Relaxed structures: Fm-3m Cu(100) on Pca21 HfO2(100)

4 cells of Cu(100) on 1 of HfO2(100), with [01-1] along [010]; the film is strained by −0.2% and −0.7% in the plane and +0.6% along its normal. The learned potential PET-MAD placed the film on the substrate, for up to three pairs of terminations. DFT then relaxed up to 6 Å on each side of the interface, with the rest of the substrate held and the rest of the film rigid, and the same atoms of each slab alone.

The interface (28 Cu, 14 Hf and 28 O atoms), relaxed in r2SCAN+rVV10:
70
Lattice="5.0147 0 0 0 5.0371 0 0 0 43.2" pbc="T T F"
O 0.015 3.817 6.503
O 2.463 1.127 6.689
Hf 1.203 2.534 7.437
Hf 3.792 4.989 7.619
O 2.72 3.434 8.306
O 0.083 1.286 8.554
O 0.11 3.794 9.093
O 2.738 0.844 9.431
Hf 3.818 2.518 10.028
Hf 1.179 5.009 10.353
O 2.18 3.27 10.924
O 4.831 1.26 11.345
O 4.823 3.772 11.652
O 2.146 0.694 12.139
Hf 1.165 2.522 12.658
Hf 3.849 0.003 12.999
O 2.869 3.213 13.517
O 0.203 1.261 14.054
O 0.203 3.779 14.213
O 2.869 0.694 14.751
Hf 3.849 2.522 15.269
Hf 1.165 0.003 15.61
O 2.146 3.213 16.128
O 4.812 1.261 16.666
O 4.812 3.779 16.825
O 2.146 0.694 17.362
Hf 1.165 2.522 17.88
Hf 3.849 0.003 18.221
O 2.869 3.213 18.74
O 0.2 1.255 19.238
O 0.185 3.785 19.511
O 2.853 0.727 19.975
Hf 3.839 2.505 20.514
Hf 1.182 0.007 20.853
O 2.205 3.283 21.379
O 4.88 1.289 21.804
O 4.899 3.845 22.281
O 2.234 0.809 22.623
Hf 1.22 2.492 23.168
Hf 3.83 0.042 23.511
O 2.674 3.489 24.054
O 4.944 1.506 24.36
Cu 2.44 3.143 26.032
Cu 4.936 0.492 26.118
Cu 4.949 3.078 26.053
Cu 2.44 0.61 26.199
Cu 1.185 1.859 27.868
Cu 3.69 1.857 27.879
Cu 1.174 4.335 27.865
Cu 3.701 4.337 27.868
Cu 2.436 0.573 29.665
Cu 4.948 0.585 29.653
Cu 2.437 3.105 29.669
Cu 4.944 3.097 29.684
Cu 1.184 1.841 31.451
Cu 3.691 1.841 31.451
Cu 1.184 4.359 31.451
Cu 3.691 4.359 31.451
Cu 2.438 0.582 33.217
Cu 4.945 0.582 33.217
Cu 2.438 3.101 33.217
Cu 4.945 3.101 33.217
Cu 1.183 1.839 35.004
Cu 3.69 1.839 35.004
Cu 1.183 4.357 35.004
Cu 3.69 4.357 35.004
Cu 2.438 0.58 36.732
Cu 4.945 0.58 36.732
Cu 2.438 3.098 36.732
Cu 4.945 3.098 36.732

The slab of Pca21 HfO2(100) alone (14 Hf and 28 O atoms), relaxed in r2SCAN+rVV10:
42
Lattice="5.0147 0 0 0 5.0371 0 0 0 32" pbc="T T F"
O 0.015 3.817 7.064
O 2.463 1.127 7.25
Hf 1.203 2.534 7.998
Hf 3.792 4.989 8.18
O 2.72 3.434 8.866
O 0.083 1.286 9.115
O 0.11 3.794 9.654
O 2.738 0.844 9.992
Hf 3.818 2.518 10.588
Hf 1.179 5.009 10.914
O 2.18 3.27 11.485
O 4.831 1.26 11.905
O 4.823 3.772 12.212
O 2.146 0.694 12.7
Hf 1.165 2.522 13.218
Hf 3.849 0.003 13.559
O 2.869 3.213 14.078
O 0.203 1.261 14.615
O 0.203 3.779 14.774
O 2.869 0.694 15.311
Hf 3.849 2.522 15.83
Hf 1.165 0.003 16.171
O 2.146 3.213 16.689
O 4.812 1.261 17.226
O 4.812 3.779 17.385
O 2.146 0.694 17.923
Hf 1.165 2.522 18.441
Hf 3.849 0.003 18.782
O 2.869 3.213 19.3
O 0.199 1.252 19.789
O 0.183 3.779 20.091
O 2.843 0.743 20.517
Hf 3.833 2.496 21.085
Hf 1.197 0.003 21.408
O 2.255 3.344 21.991
O 4.895 1.268 22.344
O 4.92 3.802 22.875
O 2.29 0.913 23.126
Hf 1.217 2.471 23.811
Hf 3.811 0.025 23.993
O 2.548 3.642 24.726
O 4.996 1.304 24.928

The strained slab of Fm-3m Cu(100) alone (28 Cu atoms), relaxed in r2SCAN+rVV10:
28
Lattice="5.0147 0 0 0 5.0371 0 0 0 24" pbc="T T F"
Cu 2.434 0.608 6.686
Cu 4.941 0.608 6.686
Cu 2.434 3.127 6.686
Cu 4.941 3.127 6.686
Cu 1.18 1.868 8.425
Cu 3.687 1.868 8.425
Cu 1.18 4.386 8.425
Cu 3.687 4.386 8.425
Cu 2.433 0.608 10.217
Cu 4.941 0.608 10.217
Cu 2.433 3.127 10.217
Cu 4.941 3.127 10.217
Cu 1.18 1.868 11.998
Cu 3.687 1.868 11.998
Cu 1.18 4.386 11.998
Cu 3.687 4.386 11.998
Cu 2.434 0.609 13.763
Cu 4.942 0.609 13.763
Cu 2.434 3.128 13.763
Cu 4.942 3.128 13.763
Cu 1.179 1.866 15.55
Cu 3.687 1.866 15.55
Cu 1.179 4.385 15.55
Cu 3.687 4.385 15.55
Cu 2.434 0.607 17.279
Cu 4.941 0.607 17.279
Cu 2.434 3.126 17.279
Cu 4.941 3.126 17.279
